Relaxed structures: Immm RbO(011) on Pn-3m SiC2N4(111)

8 cells of RbO(011) on 2 of SiC2N4(111), with [01-1] along [10-1]; the film is strained by +2.0% and −1.8% in the plane and −0.2% along its normal. The learned potential PET-MAD placed the film on the substrate, for up to three pairs of terminations. DFT then relaxed up to 6 Å on each side of the interface, with the rest of the substrate held and the rest of the film rigid, and the same atoms of each slab alone.

The interface (40 C, 80 N, 64 O, 64 Rb and 20 Si atoms), relaxed in r2SCAN+rVV10:
268
Lattice="9.3895 0 0 0 16.2631 0 0 0 48" pbc="T T F"
N 8.855 0.623 6.706
N 4.161 8.755 6.706
C 9.133 0.301 7.826
C 4.439 8.433 7.826
N 8.308 3.932 7.891
N 3.613 12.063 7.891
N 6.016 3.112 8.017
C 7.15 3.517 7.983
N 1.321 11.244 8.017
C 2.455 11.649 7.983
N 1.472 5.182 8.082
Si 9.228 5.287 8.109
N 8.514 6.764 8.109
N 6.167 13.313 8.082
Si 4.534 13.419 8.109
N 3.819 14.895 8.109
N 3.306 3.602 8.232
C 2.371 4.34 8.183
C 8.805 7.964 8.227
N 8.001 11.734 8.232
C 7.066 12.471 8.183
C 4.111 16.096 8.227
N 4.302 0.99 8.329
N 8.996 9.121 8.329
Si 4.575 2.593 8.793
Si 9.269 10.725 8.793
N 4.748 8.079 8.993
N 0.054 16.21 8.993
N 4.727 2.706 10.431
N 0.033 10.837 10.431
Si 4.698 8.13 10.617
Si 0.003 16.261 10.617
N 0.006 1.569 11.288
N 3.333 7.343 11.264
N 6.06 7.33 11.258
N 4.701 9.701 11.288
N 1.365 15.461 11.258
N 8.028 15.474 11.264
C 0 2.711 11.648
C 4.695 2.711 11.648
C 2.347 6.776 11.648
C 7.042 6.776 11.648
C 0 10.842 11.648
C 4.695 10.842 11.648
C 2.347 14.908 11.648
C 7.042 14.908 11.648
N 0 3.844 12.049
N 1.366 6.21 12.049
N 8.024 6.21 12.049
N 4.695 11.975 12.049
N 3.329 14.341 12.049
N 6.061 14.341 12.049
Si 0 5.421 12.606
Si 4.695 13.553 12.606
N 4.695 2.711 12.85
N 0 10.842 12.85
N 0 5.421 14.279
N 4.695 13.553 14.279
Si 4.695 2.711 14.523
Si 0 10.842 14.523
N 3.329 1.922 15.08
N 6.061 1.922 15.08
N 4.695 4.288 15.08
N 1.366 10.053 15.08
N 8.024 10.053 15.08
N 0 12.419 15.08
C 2.347 1.355 15.481
C 7.042 1.355 15.481
C 0 5.421 15.481
C 4.695 5.421 15.481
C 2.347 9.487 15.481
C 7.042 9.487 15.481
C 0 13.553 15.481
C 4.695 13.553 15.481
N 1.366 0.789 15.882
N 8.024 0.789 15.882
N 4.695 6.554 15.882
N 3.329 8.92 15.882
N 6.061 8.92 15.882
N 0 14.686 15.882
Si 0 0 16.439
Si 4.695 8.132 16.439
N 0 5.421 16.683
N 4.695 13.553 16.683
N 0 0 18.112
N 4.695 8.132 18.112
Si 0 5.421 18.356
Si 4.695 13.553 18.356
N 1.366 4.632 18.914
N 8.024 4.632 18.914
N 0 6.998 18.914
N 3.329 12.764 18.914
N 6.061 12.764 18.914
N 4.695 15.13 18.914
C 0 0 19.314
C 4.695 0 19.314
C 2.347 4.066 19.314
C 7.042 4.066 19.314
C 0 8.132 19.314
C 4.695 8.132 19.314
C 2.347 12.197 19.314
C 7.042 12.197 19.314
N 4.695 1.147 19.669
N 3.331 3.531 19.747
N 6.057 3.515 19.728
N 9.381 9.261 19.722
N 1.369 11.63 19.722
N 8.02 11.62 19.704
Si 4.688 2.706 20.328
Si 9.385 10.844 20.328
N 0.02 0.063 20.518
N 4.744 8.133 20.518
N 4.638 2.671 22.008
N 9.34 10.822 22.005
Si 4.546 7.824 22.129
Si 0.443 16.105 22.11
N 2.006 15.496 22.337
N 0.917 6.14 22.404
C 1.926 6.803 22.429
N 5.183 11.546 22.445
N 3.892 13.997 22.445
C 2.944 14.733 22.367
N 2.917 7.494 22.493
C 5.24 1.785 22.699
C 6.583 6.008 22.739
N 5.479 6.501 22.668
C 5.081 10.387 22.733
N 6.628 13.858 22.668
C 7.658 14.475 22.698
C 0.762 11.354 22.82
N 8.714 15.056 22.824
N 0.428 1.344 22.915
N 7.651 5.464 22.871
N 5.024 9.197 23.009
Si 5.17 13.113 23.094
C 0.309 2.509 23.171
N 5.753 1.004 23.434
Si 9.24 5.304 23.441
N 0.256 3.673 23.514
N 1.45 11.821 23.67
O 5.201 13.023 24.736
O 0.098 6.056 24.883
Rb 7.925 11.789 24.931
Rb 3.056 1.55 24.986
Rb 6.952 3.105 25.041
Rb 3.227 5.596 25.019
Rb 7.264 8.085 24.988
Rb 2.589 9.541 24.968
Rb 2.366 13.982 25.279
O 4.718 11.784 25.405
Rb 7.236 15.761 25.446
O 8.456 5.528 25.842
O 8.973 1.563 25.998
O 4.606 7.787 26.009
O 4.599 3.621 26.134
O 9.276 9.578 26.076
O 4.346 15.754 26.146
O 9.201 13.781 26.221
O 3.392 3.705 27.014
O 3.52 7.776 27.05
O 8.186 9.552 27.113
O 8.06 1.666 27.188
O 8.073 13.648 27.193
Rb 0.646 3.549 27.31
O 3.347 15.729 27.257
Rb 0.679 7.484 27.428
Rb 5.414 9.869 27.434
Rb 5.345 13.74 27.484
Rb 5.337 5.712 27.628
Rb 0.558 15.92 27.649
Rb 5.221 1.512 27.696
Rb 0.512 11.673 27.653
Rb 8.039 1.594 29.92
Rb 3.337 3.616 29.893
Rb 3.36 7.7 29.896
Rb 8.051 9.72 29.922
Rb 8.037 13.819 29.94
Rb 8.087 5.641 29.985
Rb 3.372 11.787 30.016
Rb 3.324 15.829 29.957
O 5.179 1.614 30.443
O 0.484 3.647 30.443
O 5.179 5.68 30.443
O 0.484 7.713 30.443
O 5.179 9.746 30.443
O 0.484 11.779 30.443
O 5.179 13.812 30.443
O 0.484 15.844 30.443
O 4.24 1.579 31.631
O 8.935 3.612 31.631
O 4.24 5.645 31.631
O 8.935 7.678 31.631
O 4.24 9.711 31.631
O 8.935 11.744 31.631
O 4.24 13.777 31.631
O 8.935 15.809 31.631
Rb 1.358 1.601 32.151
Rb 6.053 3.634 32.151
Rb 1.358 5.667 32.151
Rb 6.053 7.7 32.151
Rb 1.358 9.733 32.151
Rb 6.053 11.765 32.151
Rb 1.358 13.798 32.151
Rb 6.053 15.831 32.151
Rb 4.135 1.587 34.461
Rb 8.83 3.62 34.461
Rb 4.135 5.653 34.461
Rb 8.83 7.686 34.461
Rb 4.135 9.718 34.461
Rb 8.83 11.751 34.461
Rb 4.135 13.784 34.461
Rb 8.83 15.817 34.461
O 1.256 1.614 34.976
O 5.95 3.647 34.976
O 1.256 5.68 34.976
O 5.95 7.713 34.976
O 1.256 9.746 34.976
O 5.95 11.779 34.976
O 1.256 13.812 34.976
O 5.95 15.844 34.976
O 0.317 1.579 36.165
O 5.012 3.612 36.165
O 0.317 5.645 36.165
O 5.012 7.678 36.165
O 0.317 9.711 36.165
O 5.012 11.744 36.165
O 0.317 13.777 36.165
O 5.012 15.809 36.165
Rb 6.825 1.601 36.684
Rb 2.13 3.634 36.684
Rb 6.825 5.667 36.684
Rb 2.13 7.7 36.684
Rb 6.825 9.733 36.684
Rb 2.13 11.765 36.684
Rb 6.825 13.798 36.684
Rb 2.13 15.831 36.684
Rb 0.207 1.584 38.996
Rb 4.902 3.617 38.996
Rb 0.207 5.65 38.996
Rb 4.902 7.683 38.996
Rb 0.207 9.716 38.996
Rb 4.902 11.749 38.996
Rb 0.207 13.782 38.996
Rb 4.902 15.815 38.996
O 6.73 1.581 39.53
O 2.035 3.614 39.53
O 6.73 5.647 39.53
O 2.035 7.68 39.53
O 6.73 9.713 39.53
O 2.035 11.746 39.53
O 6.73 13.779 39.53
O 2.035 15.812 39.53
O 5.748 1.581 40.688
O 1.053 3.614 40.688
O 5.748 5.647 40.688
O 1.053 7.68 40.688
O 5.748 9.713 40.688
O 1.053 11.745 40.688
O 5.748 13.778 40.688
O 1.053 15.811 40.688
Rb 2.842 1.579 41.237
Rb 7.537 3.612 41.237
Rb 2.842 5.645 41.237
Rb 7.537 7.678 41.237
Rb 2.842 9.711 41.237
Rb 7.537 11.743 41.237
Rb 2.842 13.776 41.237
Rb 7.537 15.809 41.237

The strained slab of Immm RbO(011) alone (64 O and 64 Rb atoms), relaxed in r2SCAN+rVV10:
128
Lattice="9.3895 0 0 0 16.2631 0 0 0 30.24" pbc="T T F"
Rb 2.685 1.63 7.201
Rb 7.38 3.666 7.201
Rb 2.687 5.696 7.202
Rb 7.38 7.73 7.202
Rb 2.685 9.76 7.201
Rb 7.38 11.795 7.2
Rb 2.683 13.827 7.2
Rb 7.377 15.862 7.201
O 9.183 1.632 7.766
O 4.491 3.663 7.767
O 9.186 5.698 7.767
O 4.492 7.729 7.768
O 9.185 9.764 7.767
O 4.488 11.794 7.765
O 9.182 13.829 7.766
O 4.489 15.86 7.767
O 8.163 1.631 8.881
O 3.471 3.662 8.882
O 8.167 5.697 8.882
O 3.473 7.728 8.883
O 8.166 9.763 8.882
O 3.468 11.794 8.881
O 8.163 13.829 8.881
O 3.469 15.859 8.882
Rb 5.33 1.629 9.445
Rb 0.634 3.664 9.444
Rb 5.332 5.695 9.445
Rb 0.636 7.731 9.445
Rb 5.33 9.764 9.444
Rb 0.634 11.798 9.444
Rb 5.328 13.826 9.444
Rb 0.633 15.862 9.443
Rb 8.091 1.639 11.747
Rb 3.396 3.672 11.747
Rb 8.091 5.705 11.747
Rb 3.396 7.737 11.747
Rb 8.091 9.77 11.747
Rb 3.396 11.803 11.747
Rb 8.091 13.836 11.747
Rb 3.396 15.869 11.747
O 5.22 1.655 12.261
O 0.526 3.688 12.261
O 5.22 5.721 12.261
O 0.526 7.754 12.261
O 5.22 9.787 12.261
O 0.526 11.82 12.261
O 5.22 13.853 12.261
O 0.526 15.886 12.261
O 4.282 1.621 13.449
O 8.977 3.654 13.449
O 4.282 5.686 13.449
O 8.977 7.719 13.449
O 4.282 9.752 13.449
O 8.977 11.785 13.449
O 4.282 13.818 13.449
O 8.977 15.851 13.449
Rb 1.4 1.642 13.968
Rb 6.095 3.675 13.968
Rb 1.4 5.708 13.968
Rb 6.095 7.741 13.968
Rb 1.4 9.774 13.968
Rb 6.095 11.807 13.968
Rb 1.4 13.84 13.968
Rb 6.095 15.873 13.968
Rb 4.177 1.628 16.278
Rb 8.872 3.661 16.278
Rb 4.177 5.694 16.278
Rb 8.872 7.727 16.278
Rb 4.177 9.76 16.278
Rb 8.872 11.793 16.278
Rb 4.177 13.826 16.278
Rb 8.872 15.858 16.278
O 1.298 1.655 16.794
O 5.992 3.688 16.794
O 1.298 5.721 16.794
O 5.992 7.754 16.794
O 1.298 9.787 16.794
O 5.992 11.82 16.794
O 1.298 13.853 16.794
O 5.992 15.886 16.794
O 0.359 1.621 17.982
O 5.054 3.654 17.982
O 0.359 5.686 17.982
O 5.054 7.719 17.982
O 0.359 9.752 17.982
O 5.054 11.785 17.982
O 0.359 13.818 17.982
O 5.054 15.851 17.982
Rb 6.867 1.642 18.501
Rb 2.172 3.675 18.501
Rb 6.867 5.708 18.501
Rb 2.172 7.741 18.501
Rb 6.867 9.774 18.501
Rb 2.172 11.807 18.501
Rb 6.867 13.84 18.501
Rb 2.172 15.873 18.501
Rb 0.249 1.626 20.813
Rb 4.944 3.659 20.813
Rb 0.249 5.692 20.813
Rb 4.944 7.724 20.813
Rb 0.249 9.757 20.813
Rb 4.944 11.79 20.813
Rb 0.249 13.823 20.813
Rb 4.944 15.856 20.813
O 6.772 1.623 21.347
O 2.077 3.656 21.347
O 6.772 5.689 21.347
O 2.077 7.721 21.347
O 6.772 9.754 21.347
O 2.077 11.787 21.347
O 6.772 13.82 21.347
O 2.077 15.853 21.347
O 5.79 1.622 22.505
O 1.095 3.655 22.505
O 5.79 5.688 22.505
O 1.095 7.721 22.505
O 5.79 9.754 22.505
O 1.095 11.787 22.505
O 5.79 13.82 22.505
O 1.095 15.853 22.505
Rb 2.884 1.62 23.054
Rb 7.578 3.653 23.054
Rb 2.884 5.686 23.054
Rb 7.578 7.719 23.054
Rb 2.884 9.752 23.054
Rb 7.578 11.785 23.054
Rb 2.884 13.818 23.054
Rb 7.578 15.851 23.054
